CaHgPBr (Pmm2)

CaHgPBr was derived from CaHgPI (Pmm2; itself a randomly generated crystal) by replacing I by Br.

How was it computed?
GPAW relaxed the cell in PBE+D3(BJ), with GPAW's PBE PAW data sets, plane waves to 500 eV, Gaussian smearing of 0.02 eV, D3(BJ) dispersion. That geometry also served for G0W0@PBE (VASP).

Computing times, on virtual CPUs of a shared server
Method | k-points | One run
PBE+D3(BJ) (GPAW) | 7×6×5 | 84 s on 2 CPUs
SCAN (VASP) | 7×6×5 | not given
HSE06@PBE (GPAW) | 4×4×3 | 96 s on 2 CPUs
G0W0@PBE (VASP) | 3×3×2 | not given
One run is the wall time to compute the 4-atom cell from scratch, at fixed geometry with those k-points, plus any analysis of its bands, orbitals and charges, which differs between methods.

A machine-learned potential finds that this structure, once disturbed, distorts and gains at least 171 meV per atom. The G0W0@PBE k-mesh misses a band edge, which was reached by a step of 0.19 eV along the PBE+D3(BJ) bands. Spin-orbit coupling is left out of the properties listed below, though the crystal holds Hg. The formation energy's elemental references include the Br2 molecule and orthorhombic P.

What does the calculation predict?
Band gap (eV): PBE+D3(BJ) gives 1.30, G0W0@PBE gives 2.17
Formation energy (eV/atom): PBE+D3(BJ) gives −0.847
Volume per atom (Å³): PBE+D3(BJ) gives 33.67

In PBE+D3(BJ) the gap is indirect; the valence edge is mainly P p; the conduction edge is mainly P p, Hg s, Hg d and P s. Local-orbital PBEsol+D3(BJ) in the program SIESTA has no result, as its relaxation didn't settle in 14 steps.

What is known of its stability?
At 0 K, the machine-learned potential MACE-MPA-0+D3(BJ) finds it unstable, with imaginary vibration in a supercell of 32 atoms (down to 27i cm⁻¹).

Where are the atoms?
The crystal is orthorhombic, Pmm2 (No. 25), with a = 4.569 Å, b = 4.884 Å, c = 6.035 Å. Its sites are P 1b (0, 1/2, 0.703); Ca 1a (0, 0, 0.480); Br 1c (1/2, 0, 0.210); Hg 1d (1/2, 1/2, 0.843).